Relaxed structures from a DFT study of the gas-phase silylation SiH2Cl2 + SiH2Cl2 → SiH2ClSiHCl2 + HCl

They can include metastable forms and fragments. Learned potentials proposed many of the starting structures.

A free molecule (3 Cl, 3 H and 2 Si atoms, singlet), relaxed in ωB97X-D3(BJ):
8
pbc="F F F"
Cl 2.315 0.298 -1.234
Si 0.675 0.964 -0.189
H -0.098 1.897 -1.041
H 1.14 1.652 1.039
Si -0.616 -0.893 0.328
H 0.068 -1.93 1.126
Cl -1.244 -1.747 -1.419
Cl -2.241 -0.239 1.391
